Relaxed point defects in Ca2Hf3O8 (C2/m)

Each is one defect in a periodic cell, named by the atoms that it adds and removes. Nearby atoms may have rearranged, and its site needn't be the most stable one. Unless it was free, the lattice is the bulk crystal's, which may come from another functional.

One interstitial C atom (CCa20Hf30O80, charge -2), relaxed in r2SCAN:
131
Lattice="7.454 0 10.0402 -3.8436 6.4493 10.049 -1.9218 -12.8987 5.0245" pbc="T T T"
O 0.351 -0.002 2.07
Hf -0.953 -4.734 2.501
Ca 1.579 -0.033 4.214
O -0.483 -7.846 4.485
O -0.491 -5.03 4.485
O -0.491 -1.435 4.492
O -0.458 1.386 4.519
Hf -1.922 -12.872 5.037
Hf -1.892 -0.01 5.03
O 2.256 -1.845 5.538
Ca 0.292 -3.233 5.794
O -1.558 -6.419 7.081
O -1.562 -0.004 7.105
O 4.036 -0.015 7.098
O -1.556 -9.667 7.227
O -1.585 -3.221 7.213
O -1.584 3.246 7.194
Hf 2.749 1.528 7.434
Hf 2.786 -4.899 7.517
Hf -2.87 -1.695 7.538
Hf 2.77 -1.522 7.506
Hf -2.858 1.711 7.538
Hf -2.872 -11.18 7.566
Hf -2.845 -8.141 7.553
Hf -2.871 4.77 7.556
O 1.49 -6.432 7.833
O 1.462 0.003 7.808
O 1.461 -9.618 7.928
O 1.46 -3.225 7.981
Ca -0.363 -6.417 9.257
Ca 5.249 -3.19 9.267
Ca -0.356 0.009 9.293
O 3.374 1.791 9.299
O 3.259 -8.237 9.478
O -2.372 -7.811 9.536
O -2.407 -5.01 9.512
O 3.253 -4.611 9.521
O 3.227 -1.779 9.511
O -2.408 -1.405 9.528
O -2.384 1.42 9.526
O -2.418 5.049 9.537
Hf 1.8 -9.633 9.99
Hf -3.829 0.016 10.042
Hf -3.822 -6.426 10.052
Hf 1.819 -3.199 10.057
Hf 1.928 3.165 10.08
O 0.371 -11.054 10.459
O 0.37 -8.238 10.516
O 0.373 -4.625 10.551
O 0.355 -1.821 10.573
O 6.016 -1.378 10.558
O 0.466 1.775 10.572
Ca -1.628 -9.657 10.784
Ca 4 -6.44 10.787
Ca -1.629 -3.229 10.809
Ca 3.947 0.125 10.856
Ca -1.542 3.227 10.852
O 2.965 2.176 11.792
O 2.164 -9.654 12.024
O -3.486 -6.429 12.126
O 2.14 -3.268 12.112
O -3.49 0.013 12.108
O 2.134 -6.456 12.179
O -3.494 -3.208 12.238
O -3.51 3.235 12.221
C 2.403 3.418 12.183
O 2.189 -0.206 12.325
Hf 0.832 -7.997 12.529
Hf 0.85 -4.942 12.541
Hf -4.79 -1.686 12.547
Hf 6.491 -1.687 12.538
Hf -4.784 -4.737 12.561
Hf 0.776 -1.522 12.587
Hf 1.064 1.549 12.556
O 5.217 -9.66 12.849
O -0.438 -9.671 12.937
O -0.451 -6.464 12.865
O 5.2 -3.22 12.855
O -0.408 0.05 12.887
O 5.194 -6.444 12.983
O -0.48 -3.276 13.005
O 5.217 0.011 13.012
O -0.427 3.206 12.994
Ca 3.347 -9.684 14.233
Ca -2.284 -6.48 14.329
Ca 3.313 -3.22 14.273
Ca -2.268 0.034 14.277
Ca 3.353 3.273 14.436
O 1.411 -8.291 14.453
O -4.333 -5.021 14.548
O 1.318 -4.675 14.538
O 1.303 -1.854 14.568
O 1.359 1.819 14.591
O 1.262 4.691 14.622
Hf -0.102 3.245 15.011
Hf 5.533 -6.446 15.055
Hf -0.11 -3.272 15.08
O -1.519 -8.291 15.526
O 4.133 -11.445 15.614
O 4.133 -7.876 15.603
O 4.103 -5.039 15.576
O -1.577 -4.634 15.585
O -1.532 -1.807 15.551
O 4.116 -1.418 15.59
O 4.132 1.389 15.609
O -1.552 1.819 15.596
Ca -3.547 -3.206 15.824
Ca 2.091 -0.016 15.814
Ca 2.049 -6.537 15.857
O 0.23 -3.196 17.121
O 0.223 3.236 17.143
O 0.247 -6.34 17.246
O 0.238 0.024 17.242
Hf -0.907 -8.054 17.52
Hf -1.059 -1.51 17.536
Hf -1.131 -4.967 17.581
Hf 4.565 -4.743 17.56
O -2.372 -6.465 17.87
O 3.281 -3.213 17.889
O 3.291 3.234 17.887
O 3.374 -9.643 18.045
O 3.292 -6.441 18.026
O 3.285 0.012 18.02
Ca 1.393 -3.221 19.291
O -0.61 -4.604 19.55
O 2.193 -7.806 20.643
O 2.205 -5.009 20.607
O 2.194 -1.398 20.6
O 2.191 1.424 20.599
Ca 0.15 -6.417 20.831
O 1.353 -6.424 23.05

One interstitial C atom (CCa20Hf30O80, charge -1, atomic moments summing to 0.6 μB), loosely relaxed in r2SCAN:
131
Lattice="7.454 0 10.0402 -3.8436 6.4493 10.049 -1.9218 -12.8987 5.0245" pbc="T T T"
O 0.34 0.005 2.074
Hf -0.953 -4.731 2.509
Ca 1.557 -0.014 4.223
O -0.487 -7.845 4.493
O -0.492 -5.033 4.495
O -0.494 -1.423 4.497
O -0.472 1.395 4.522
Hf -1.901 -0.009 5.037
O 2.26 -1.84 5.526
Ca 0.283 -3.228 5.787
O -1.569 -6.424 7.086
O -1.567 0.001 7.111
O 4.031 -0.014 7.112
O -1.57 -9.663 7.229
O -1.587 -3.218 7.216
O -1.592 3.251 7.202
Hf 2.75 1.525 7.44
Hf 2.784 -4.903 7.504
Hf -2.873 -1.694 7.544
Hf 2.762 -1.523 7.505
Hf -2.863 1.712 7.548
Hf -2.882 -11.175 7.568
Hf -2.861 -8.138 7.553
Hf -2.879 4.776 7.562
O 1.485 -6.43 7.821
O 1.458 0.001 7.806
O 1.462 -9.623 7.937
O 1.461 -3.229 7.968
Ca -0.374 -6.424 9.255
Ca 5.253 -3.192 9.27
Ca -0.367 0.001 9.284
O 3.339 1.788 9.324
O 3.251 -8.231 9.484
O -2.388 -7.813 9.538
O -2.408 -5.013 9.517
O 3.252 -4.617 9.507
O 3.222 -1.786 9.505
O -2.405 -1.401 9.532
O -2.382 1.422 9.533
O -2.431 5.055 9.542
Hf 1.798 -9.628 10.005
Hf 1.814 -3.218 10.034
Hf -3.83 0.017 10.049
Hf -3.83 -6.419 10.057
Hf 1.884 3.168 10.054
O 0.367 -11.048 10.471
O 0.368 -8.233 10.532
O 0.377 -4.635 10.553
O 0.358 -1.831 10.566
O 6.009 -1.377 10.565
O 0.442 1.789 10.605
Ca -1.64 -9.651 10.79
Ca 4.003 -6.436 10.794
Ca -1.641 -3.231 10.806
Ca 3.958 0.102 10.842
Ca -1.576 3.243 10.837
O 2.909 2.267 11.789
O 2.155 -9.655 12.043
O -3.493 -6.427 12.131
O 2.138 -3.254 12.105
O -3.49 0.016 12.116
O 2.138 -6.459 12.203
O -3.5 -3.205 12.243
O -3.503 3.24 12.238
C 2.471 3.487 12.187
O 2.154 -0.17 12.293
Hf 0.834 -7.994 12.539
Hf 0.847 -4.949 12.541
Hf 6.486 -1.687 12.546
Hf -4.79 -4.734 12.565
Hf -4.795 -1.684 12.552
Hf 0.803 -1.581 12.573
Hf 0.945 1.456 12.581
O 5.211 -9.656 12.857
O -0.451 -6.462 12.873
O 5.198 -3.22 12.864
O -0.419 0.01 12.891
O -0.45 -9.667 12.959
O 5.194 -6.438 12.988
O -0.479 -3.272 13
O 5.204 0.013 13.015
O -0.368 3.201 12.969
Ca 3.34 -9.683 14.246
Ca -2.3 -6.466 14.322
Ca 3.325 -3.224 14.288
Ca -2.302 0.018 14.3
O 1.379 -8.293 14.488
O 1.316 -4.663 14.534
Ca 3.357 3.27 14.474
O -4.338 -5.017 14.554
O 1.31 -1.849 14.557
O 1.357 1.822 14.559
O 1.245 4.712 14.608
Hf -0.101 3.259 15.028
Hf 5.523 -12.865 15.076
Hf 5.528 -6.446 15.06
Hf -0.113 -3.26 15.075
O -1.557 -8.285 15.541
O 4.11 -11.448 15.618
O 4.117 -7.869 15.602
O 4.097 -5.038 15.582
O -1.571 -4.627 15.586
O -1.533 -1.807 15.559
O 4.109 -1.416 15.596
O 4.119 1.389 15.618
O -1.542 1.821 15.576
Ca 2.068 -6.496 15.836
Ca -3.561 -3.205 15.83
Ca 2.096 -0.016 15.825
O 0.228 -3.202 17.121
O 0.229 3.236 17.127
O 0.232 -6.357 17.235
O 0.236 0.021 17.236
Hf -0.967 -7.98 17.525
Hf -1.062 -1.504 17.543
Hf -1.117 -4.922 17.582
Hf 4.566 -4.74 17.568
O -2.369 -6.444 17.866
O 3.279 -3.211 17.896
O 3.284 3.237 17.886
O 3.345 -9.642 18.034
O 3.281 -6.435 18.029
O 3.281 0.013 18.027
Ca 1.4 -3.212 19.304
O -0.611 -4.598 19.554
O 2.18 -7.798 20.649
O 2.196 -5.004 20.612
O 2.19 -1.393 20.606
O 2.193 1.429 20.607
Ca 0.149 -6.406 20.846
O 1.343 -6.417 23.053

One interstitial Al atom (AlCa10Hf15O40, charge +3), loosely relaxed in r2SCAN:
66
Lattice="-7.5706 -3.2247 5.0289 9.3758 0 5.0158 -5.6488 9.674 0.0044" pbc="T T T"
Hf -0.05 0.029 0.026
O -1.267 1.742 0.439
Ca -3.555 6.501 0.776
O 0.339 3.224 1.912
O 0.289 0.021 2.069
O -5.343 3.15 2.108
O -5.358 6.471 2.198
Hf -6.614 4.919 2.541
Hf -6.655 7.981 2.541
Hf -0.976 8.114 2.508
Hf -0.98 1.68 2.57
Hf -0.955 4.771 2.572
O 3.363 -0.036 2.752
O -2.209 3.237 2.896
O -7.911 6.429 2.877
O -2.274 6.375 2.947
O -2.273 0.078 2.96
O 3.378 3.213 2.977
Ca 1.533 -0.013 4.198
Ca -4.054 3.245 4.276
Ca -9.72 6.412 4.299
Ca 1.514 6.472 4.303
O -0.495 -1.391 4.493
O -0.463 1.452 4.501
O 5.071 1.763 4.499
O -6.113 4.52 4.524
O -0.491 5.031 4.521
O -0.54 7.854 4.492
O -6.368 -1.485 4.623
O -6.349 1.48 4.625
O 5.065 4.646 4.557
Al -7.59 0.002 5.049
Hf -7.572 3.201 5.043
Hf 3.633 3.204 5.018
Hf -1.942 6.451 5.043
Hf -1.868 0.021 5.068
O -3.302 -1.415 5.531
O -8.81 1.485 5.466
O -9.049 4.498 5.548
O -3.307 1.458 5.584
O 2.222 1.778 5.581
O 2.257 4.616 5.595
O -3.344 5.045 5.594
O -3.397 7.867 5.561
O 2.22 8.38 5.567
Ca 5.804 -0.027 5.803
Ca -5.403 6.424 5.78
Ca -5.063 0.002 5.914
Ca 0.224 3.243 5.884
O -1.614 0.008 7.109
O -7.255 3.198 7.104
O -1.614 6.53 7.139
O 3.975 -0.01 7.181
O -7.26 6.403 7.194
O -1.609 3.263 7.334
Hf -2.895 -1.765 7.528
Hf 2.722 -1.537 7.505
Hf 2.748 1.539 7.511
Hf -2.913 1.757 7.587
Hf -2.909 4.796 7.581
O -4.186 3.273 7.929
O 1.469 3.197 8.013
O -4.205 6.49 8.011
O 1.423 0.003 8.173
Ca -0.749 0 9.211
O -2.413 5.182 9.571

One interstitial Al atom (AlCa10Hf15O40, charge +1), loosely relaxed in r2SCAN:
66
Lattice="-7.5706 -3.2247 5.0289 9.3758 0 5.0158 -5.6488 9.674 0.0044" pbc="T T T"
O -1.283 1.396 0.363
Ca -3.459 6.445 0.768
Al -3.526 2.754 1.923
O 0.324 0.033 2.064
O -5.222 3.243 2.054
O 0.206 3.209 2.166
O -5.292 6.421 2.207
Hf -1.018 1.626 2.417
Hf -0.936 4.816 2.529
Hf -6.616 4.946 2.526
Hf -6.58 7.964 2.504
Hf -0.959 8.165 2.482
O 3.386 0.003 2.779
O -7.877 6.447 2.835
O -2.252 -0.106 2.932
O 3.319 3.239 2.879
O -2.247 6.515 2.942
O -2.458 3.531 3.083
Ca 1.536 0.004 4.231
Ca -9.732 6.452 4.247
Ca 1.567 6.478 4.209
O -0.57 1.448 4.426
O -6.066 -1.85 4.476
O -0.446 -1.393 4.487
O -6.181 1.801 4.5
O 5.06 1.827 4.457
O -6.183 4.636 4.526
O 5.09 4.625 4.479
O -0.442 5.088 4.488
O -0.452 7.875 4.456
Ca -4.28 3.272 4.783
Hf 3.585 3.234 4.861
Hf -1.921 -0.017 4.98
Hf -7.644 3.21 4.987
Hf -1.895 6.494 4.999
O -3.348 -1.418 5.521
O 2.256 1.83 5.545
O -9.013 4.631 5.527
O -3.313 7.894 5.539
O 2.359 8.233 5.523
O -3.37 1.353 5.551
O -9.053 1.796 5.554
O 2.282 4.646 5.55
O -3.338 5.13 5.57
Ca 5.964 -0.021 5.734
Ca 0.25 3.233 5.743
Ca -5.411 -0.036 5.775
Ca -5.353 6.498 5.799
O -1.583 -0.005 7.069
O -7.233 3.219 7.057
O -1.529 6.461 7.07
O 4.07 0.016 7.186
O -1.554 3.205 7.182
O -7.22 6.468 7.207
Hf -2.876 -1.719 7.488
Hf 2.819 -1.542 7.523
Hf 2.738 1.48 7.527
Hf -2.842 1.701 7.502
Hf -2.818 4.762 7.516
O -4.168 3.239 7.688
O 1.491 -0.025 7.828
O 1.495 3.217 7.934
O -4.126 6.431 7.96
Ca -0.363 -0.046 9.189
O -2.356 4.999 9.491
Hf -3.781 6.417 10.018

One interstitial Al atom (AlCa10Hf15O40, charge -1), loosely relaxed in r2SCAN:
66
Lattice="-7.5706 -3.2247 5.0289 9.3758 0 5.0158 -5.6488 9.674 0.0044" pbc="T T T"
O -1.415 1.455 0.469
Ca -3.577 6.375 0.839
O 0.317 0.089 2.052
O 0.37 3.277 2.18
O -5.281 6.709 2.336
Hf -0.922 1.742 2.441
Hf -0.865 4.847 2.433
Al -4.04 3.553 2.543
Hf -6.365 4.994 2.529
Hf -6.724 8.039 2.541
Hf -0.993 8.196 2.471
O -2.26 3.319 2.601
O 3.374 0.056 2.801
O -7.886 6.469 2.818
O -2.285 0.14 2.898
O 3.414 3.258 2.928
O -2.243 6.447 2.935
Ca -9.764 6.492 4.224
Ca 1.511 0.065 4.259
O 5.322 1.864 4.253
Ca 1.541 6.473 4.3
O 5.281 4.659 4.363
O -6.17 -1.873 4.514
O -0.548 -1.275 4.502
O -0.521 1.535 4.452
O -0.465 5.072 4.453
O -0.528 7.901 4.457
O -6.364 1.773 4.6
O -6.433 4.796 4.669
Hf -7.801 3.307 4.863
Hf -1.986 0.147 4.955
Hf -1.94 6.456 4.984
Hf 3.683 9.648 5.014
Hf 3.871 3.229 5.066
O -3.37 -1.342 5.437
Ca -4.784 3.305 5.389
O -3.463 1.438 5.546
O -9.089 1.854 5.522
O -9.191 4.642 5.546
O -3.344 7.894 5.515
O 2.343 1.844 5.58
O 2.388 4.669 5.557
O -3.401 5.125 5.594
O 2.233 8.291 5.551
Ca -5.393 -0.056 5.741
Ca -5.425 6.591 5.744
Ca 5.812 0.17 5.809
Ca 0.397 3.273 5.778
O 4.672 2.147 6.659
O -1.573 0.076 6.981
O -7.232 3.279 6.98
O -1.574 6.42 7.074
O -7.29 6.468 7.097
O -1.558 3.251 7.172
Hf -2.903 -1.652 7.438
O 4.115 -0.221 7.399
Hf 2.709 -1.579 7.533
Hf -2.859 1.691 7.519
Hf -2.819 4.773 7.541
Hf 2.944 1.452 7.566
O -4.202 3.25 7.734
O 1.505 0.003 7.777
O 1.671 3.256 7.845
O -4.223 6.427 7.978
Ca -0.35 0.024 9.175
O -2.477 4.999 9.529

One interstitial Al atom (AlCa10Hf15O40, charge -3), loosely relaxed in r2SCAN:
66
Lattice="-7.5706 -3.2247 5.0289 9.3758 0 5.0158 -5.6488 9.674 0.0044" pbc="T T T"
O -1.408 1.466 0.465
Ca -3.601 6.335 0.863
O 0.322 0.092 2.042
O 0.338 3.284 2.189
O -5.309 6.682 2.286
Hf -0.939 1.724 2.444
Al -4.073 3.497 2.48
Hf -6.338 4.846 2.509
Hf -0.924 4.835 2.476
Hf -6.766 7.944 2.529
Hf -1.01 8.185 2.464
O -2.266 3.283 2.715
O 3.346 0.042 2.816
O -7.992 6.471 2.795
O -2.276 0.114 2.886
O 3.373 3.255 2.862
O -2.272 6.464 2.968
O 5.355 1.852 4.188
Ca -9.794 6.473 4.198
Ca 1.488 0.066 4.266
O 5.258 4.678 4.327
Ca 1.522 6.449 4.296
O -6.193 -1.861 4.517
O -0.57 -1.315 4.489
O -0.518 1.501 4.454
O -0.503 5.077 4.49
O -0.543 7.906 4.465
O -6.379 1.79 4.635
O -6.444 4.762 4.676
Hf -2.004 0.115 4.936
Hf -7.827 3.277 4.861
Hf -1.959 6.488 5.019
Hf 3.679 9.647 5.019
Hf 3.892 3.222 5.148
Ca -4.769 3.306 5.328
O -3.396 -1.354 5.413
O -3.478 1.423 5.504
O 2.367 1.813 5.542
O 2.378 4.696 5.501
O -3.374 7.918 5.531
O 2.224 8.284 5.533
O -9.118 1.83 5.566
O -9.222 4.631 5.565
O -3.44 5.153 5.588
Ca -5.43 -0.041 5.721
Ca -5.447 6.575 5.741
Ca 5.837 0.122 5.774
Ca 0.421 3.264 5.79
O 4.918 2.006 6.579
O -1.602 0.083 6.956
O -7.275 3.271 7.04
O -1.625 3.254 7.11
O -1.609 6.417 7.081
O -7.329 6.463 7.067
Hf -2.962 -1.642 7.442
O 4.133 -0.215 7.398
Hf 3.079 1.65 7.538
Hf -2.912 1.679 7.502
Hf -2.855 4.786 7.53
Hf 2.661 -1.457 7.554
O -4.245 3.256 7.71
O 1.479 0.08 7.793
O 1.462 3.254 7.9
O -4.248 6.445 7.981
Ca -0.366 0.044 9.151
O -2.494 4.989 9.517

One interstitial Al atom (AlCa10Hf15O40, charge -2, atomic moments summing to 0.7 μB), loosely relaxed in r2SCAN:
66
Lattice="-7.5706 -3.2247 5.0289 9.3758 0 5.0158 -5.6488 9.674 0.0044" pbc="T T T"
O -1.401 1.469 0.47
Ca -3.583 6.362 0.858
O 0.327 0.087 2.05
O 0.359 3.283 2.191
O -5.289 6.679 2.322
Hf -0.92 1.731 2.445
Al -4.039 3.5 2.498
Hf -0.885 4.846 2.468
Hf -6.345 4.899 2.516
Hf -6.739 7.976 2.537
Hf -0.995 8.194 2.474
O -2.253 3.302 2.692
O 3.37 0.056 2.817
O -7.933 6.457 2.805
O -2.27 0.124 2.892
O 3.407 3.26 2.902
O -2.252 6.461 2.961
O 5.361 1.867 4.206
Ca -9.771 6.48 4.208
Ca 1.508 0.075 4.27
O 5.282 4.677 4.343
Ca 1.541 6.461 4.303
O -6.175 -1.864 4.52
O -0.553 -1.296 4.496
O -0.507 1.517 4.457
O -0.478 5.083 4.484
O -0.529 7.91 4.468
O -6.371 1.786 4.632
O -6.429 4.772 4.669
Hf -1.987 0.131 4.943
Hf -7.819 3.291 4.863
Hf -1.943 6.482 5.01
Hf 3.69 9.651 5.02
Hf 3.905 3.223 5.094
O -3.377 -1.345 5.421
Ca -4.775 3.305 5.359
O -3.466 1.432 5.522
O 2.404 4.683 5.523
O -3.352 7.918 5.531
O 2.238 8.289 5.545
O -9.104 1.842 5.561
O 2.382 1.843 5.573
O -9.203 4.638 5.564
O -3.422 5.146 5.587
Ca -5.408 -0.048 5.731
Ca -5.428 6.585 5.741
Ca 5.841 0.142 5.785
Ca 0.414 3.273 5.789
O 4.85 2.05 6.591
O -1.577 0.087 6.964
O -7.248 3.279 7.023
O -1.595 3.263 7.13
O -1.59 6.426 7.082
O -7.303 6.465 7.079
Hf -2.923 -1.644 7.434
O 4.139 -0.204 7.422
Hf -2.876 1.692 7.507
Hf -2.837 4.788 7.535
Hf 2.689 -1.496 7.552
Hf 3.051 1.577 7.559
O -4.22 3.256 7.721
O 1.52 0.076 7.792
O 1.516 3.253 7.887
O -4.231 6.449 7.982
Ca -0.336 0.047 9.154
O -2.482 4.995 9.522

One interstitial Al atom (AlCa10Hf15O40, atomic moments summing to 0.5 μB), loosely relaxed in r2SCAN:
66
Lattice="-7.5706 -3.2247 5.0289 9.3758 0 5.0158 -5.6488 9.674 0.0044" pbc="T T T"
O -1.42 1.458 0.476
Ca -3.555 6.425 0.845
O 0.309 0.086 2.049
O 0.382 3.276 2.163
O -5.318 6.72 2.289
Hf -0.912 1.749 2.443
Hf -0.836 4.85 2.427
Hf -6.466 5.069 2.546
Hf -6.727 8.088 2.536
Hf -0.972 8.191 2.468
O -2.245 3.332 2.598
Al -4.001 3.583 2.588
O 3.385 0.039 2.776
O -7.911 6.504 2.813
O -2.295 0.161 2.916
O -2.224 6.441 2.92
O 3.409 3.233 2.958
Ca 1.516 0.04 4.233
Ca -9.783 6.503 4.245
O 5.282 1.838 4.28
Ca 1.553 6.488 4.306
O 5.228 4.632 4.445
O -0.44 5.071 4.442
O -0.517 7.891 4.447
O -6.176 -1.863 4.499
O -0.551 -1.269 4.501
O -0.523 1.54 4.454
O -6.318 1.794 4.536
O -6.394 4.782 4.612
Hf -7.799 3.291 4.848
Hf -1.979 0.158 4.974
Hf 3.821 3.182 5.032
Hf -1.929 6.446 4.975
Hf 3.674 9.657 4.999
O -3.368 -1.331 5.444
Ca -4.781 3.296 5.45
O -9.071 1.847 5.505
O -9.161 4.64 5.529
O -3.345 7.87 5.498
O -3.456 1.443 5.595
O 2.318 1.822 5.551
O 2.422 4.661 5.585
O -3.377 5.096 5.594
O 2.219 8.312 5.55
Ca -5.388 -0.055 5.725
Ca -5.41 6.592 5.736
Ca 5.809 0.168 5.82
Ca 0.368 3.267 5.773
O 4.636 2.221 6.728
O -7.201 3.272 6.948
O -1.573 0.072 7.011
O -1.568 6.416 7.069
O -7.271 6.465 7.092
O -1.538 3.231 7.227
O 4.084 -0.21 7.346
Hf -2.891 -1.668 7.431
Hf 2.709 -1.599 7.515
Hf 2.878 1.421 7.534
Hf -2.803 4.771 7.55
Hf -2.839 1.687 7.558
O 1.477 -0.028 7.765
O -4.187 3.243 7.754
O 1.664 3.261 7.83
O -4.22 6.411 7.968
Ca -0.361 -0.001 9.193
O -2.47 5.013 9.538

One interstitial Al atom (AlCa10Hf15O40, charge +2, atomic moments summing to 0.5 μB), loosely relaxed in r2SCAN:
66
Lattice="-7.5706 -3.2247 5.0289 9.3758 0 5.0158 -5.6488 9.674 0.0044" pbc="T T T"
O -1.468 1.444 0.486
Ca -3.461 6.479 0.74
Al -3.661 2.466 1.51
O -5.208 3.256 1.977
O 0.337 0.07 2.066
O 0.262 3.204 2.186
O -5.275 6.433 2.205
Hf -0.942 4.799 2.437
Hf -0.966 1.64 2.497
O -2.45 3.305 2.528
Hf -6.615 4.984 2.547
Hf -6.527 7.983 2.533
Hf -0.962 8.163 2.509
O 3.457 0.037 2.946
O 3.359 3.213 2.911
O -7.857 6.486 2.881
O -2.26 6.471 2.908
O -2.235 -0.109 2.988
Ca 1.549 6.483 4.193
Ca 1.555 0.009 4.298
Ca -9.756 6.475 4.265
O -0.574 4.954 4.43
O -6.138 -1.793 4.476
O -0.424 -1.381 4.521
O -0.588 1.467 4.492
O -6.146 1.811 4.466
Ca -4.186 3.228 4.491
O -6.125 4.638 4.502
O 5.063 4.685 4.496
O -0.452 7.767 4.463
O 5.23 2.023 4.776
Hf 3.503 3.362 4.888
Hf -1.915 -0.038 5.028
Hf -7.59 3.246 4.979
Hf -1.943 6.413 4.975
O -9.012 1.839 5.467
O 2.268 1.872 5.523
O -8.973 4.678 5.546
O -3.338 7.836 5.514
O -3.306 -1.464 5.646
O -3.355 1.367 5.556
O 2.205 4.707 5.566
O -3.363 5.043 5.563
O 2.354 8.245 5.551
Ca 5.966 -0.262 5.833
Ca -5.392 -0.019 5.794
Ca 0.218 3.247 5.804
Ca -5.372 6.466 5.814
O -1.565 0.004 7.127
O 4.061 -0.022 7.149
O -7.236 3.193 7.054
O -1.556 6.446 7.057
O -1.573 3.237 7.25
O -7.202 6.472 7.326
Hf 2.807 -1.556 7.481
Hf 2.777 1.495 7.5
Hf -2.855 1.725 7.517
Hf -2.868 4.776 7.546
Hf -2.828 -1.685 7.587
O 1.501 -0.001 7.734
O -4.174 3.235 7.776
O 1.526 3.233 7.927
O -4.176 6.461 7.968
Ca -0.255 0.084 9.097
O -2.414 5.076 9.526
Hf 1.798 -3.192 10.011

One interstitial Fe atom (Ca10FeHf15O40, charge +4, atomic moments summing to 2 μB), loosely relaxed in r2SCAN:
66
Lattice="-7.5706 -3.2247 5.0289 9.3758 0 5.0158 -5.6488 9.674 0.0044" pbc="T T T"
O -1.224 1.762 0.431
Ca -3.565 6.514 0.769
O 0.358 3.221 1.888
O 0.297 0.035 2.06
O -5.317 3.138 2.104
O -5.344 6.479 2.193
Hf -6.584 4.918 2.522
Hf -6.645 7.979 2.541
Hf -0.961 8.107 2.506
Hf -0.988 1.662 2.595
Hf -0.954 4.784 2.598
O 3.387 -0.042 2.741
O -2.194 3.237 2.864
O -7.886 6.418 2.871
O -2.264 6.358 2.941
O -2.264 0.084 2.955
O 3.39 3.214 2.968
Ca 1.552 -0.017 4.177
Ca -3.992 3.271 4.266
Ca -9.667 6.384 4.292
Ca 1.536 6.467 4.305
O -0.485 -1.384 4.486
O -0.447 1.458 4.499
O 5.097 1.758 4.495
O -6.078 4.506 4.517
O -0.473 5.019 4.526
O -0.526 7.845 4.484
O -6.381 -1.466 4.627
O -6.358 1.461 4.627
O 5.088 4.639 4.553
Fe -7.576 -0.002 5.043
Hf 9.338 -0.006 5.036
Hf -7.545 3.229 5.041
Hf 3.659 3.201 4.998
Hf -1.925 6.444 5.035
Hf -1.864 0.021 5.076
O -3.293 -1.417 5.522
O -8.772 1.467 5.463
O -9.038 4.478 5.542
O -3.3 1.465 5.579
O 2.244 1.762 5.574
O 2.282 4.605 5.589
O -3.327 5.049 5.595
O -3.377 7.873 5.554
O 2.226 8.389 5.561
Ca 5.788 -0.049 5.809
Ca -5.391 6.425 5.776
Ca -5.061 0.002 5.894
Ca 0.248 3.237 5.898
O -1.595 0.013 7.106
O -7.238 3.175 7.099
O -1.595 6.536 7.133
O 3.99 -0.016 7.212
O -7.256 6.397 7.178
O -1.586 3.262 7.334
Hf -2.881 -1.758 7.524
Hf 2.748 -1.562 7.478
Hf 2.784 1.559 7.479
Hf -2.897 1.763 7.58
Hf -2.893 4.78 7.573
O -4.174 3.274 7.931
O 1.5 3.187 8.016
O -4.184 6.492 8.009
O 1.437 0.002 8.187
Ca -0.714 -0.002 9.21
O -2.388 5.196 9.564

One interstitial Fe atom (Ca10FeHf15O40, atomic moments summing to 2.1 μB), loosely relaxed in r2SCAN:
66
Lattice="-7.5706 -3.2247 5.0289 9.3758 0 5.0158 -5.6488 9.674 0.0044" pbc="T T T"
O -1.391 1.4 0.467
Ca -3.47 6.438 0.772
Fe -3.681 2.521 1.329
O 0.34 0.012 2.07
O 0.259 3.194 2.188
O -5.285 3.411 2.187
O -5.309 6.43 2.223
Hf -1.021 1.645 2.483
Hf -0.998 4.738 2.487
Hf -6.563 7.96 2.535
Hf -0.959 8.136 2.497
Hf -6.656 4.939 2.554
O -2.414 3.197 2.716
O 3.427 -0.003 2.9
O 3.395 3.212 2.945
O -2.286 6.441 2.941
O -7.908 6.498 2.878
O -2.248 -0.076 2.968
Ca 1.529 6.414 4.221
Ca 1.538 0.021 4.284
Ca -9.761 6.449 4.273
Ca -4.174 3.25 4.391
O 5.127 4.711 4.441
O -6.122 -1.839 4.504
O -0.448 -1.403 4.519
O -0.537 1.419 4.483
O -6.108 1.806 4.508
O -0.559 4.964 4.475
O -0.463 7.782 4.473
O 5.286 1.854 4.554
O -6.201 4.651 4.565
Hf -1.925 -0.037 5.028
Hf -7.588 3.189 4.998
Hf 3.711 3.302 5.026
Hf -1.937 6.426 5.005
O -3.37 1.363 5.524
O -9.027 1.803 5.522
O -3.342 7.852 5.539
O 2.338 8.218 5.546
O -3.331 -1.451 5.604
O 2.358 1.83 5.557
O -9.011 4.62 5.555
O 2.232 4.665 5.574
O -3.38 5.054 5.552
Ca 5.971 -0.188 5.807
Ca -5.389 -0.038 5.817
Ca 0.29 3.195 5.8
Ca -5.384 6.45 5.81
O -1.563 0 7.094
O -7.264 3.156 7.091
O -1.573 6.416 7.072
O 4.131 -0.122 7.218
O -1.598 3.214 7.172
O -7.234 6.432 7.245
Hf 2.77 -1.55 7.525
Hf 2.966 1.518 7.496
Hf -2.899 1.702 7.501
Hf -2.87 4.744 7.529
Hf -2.86 -1.695 7.594
O 1.575 0.048 7.795
O -4.198 3.226 7.787
O 1.486 3.203 7.969
O -4.179 6.431 7.979
Ca -0.278 0.067 9.128
O -2.4 5.017 9.512
Hf -3.829 6.43 10.041
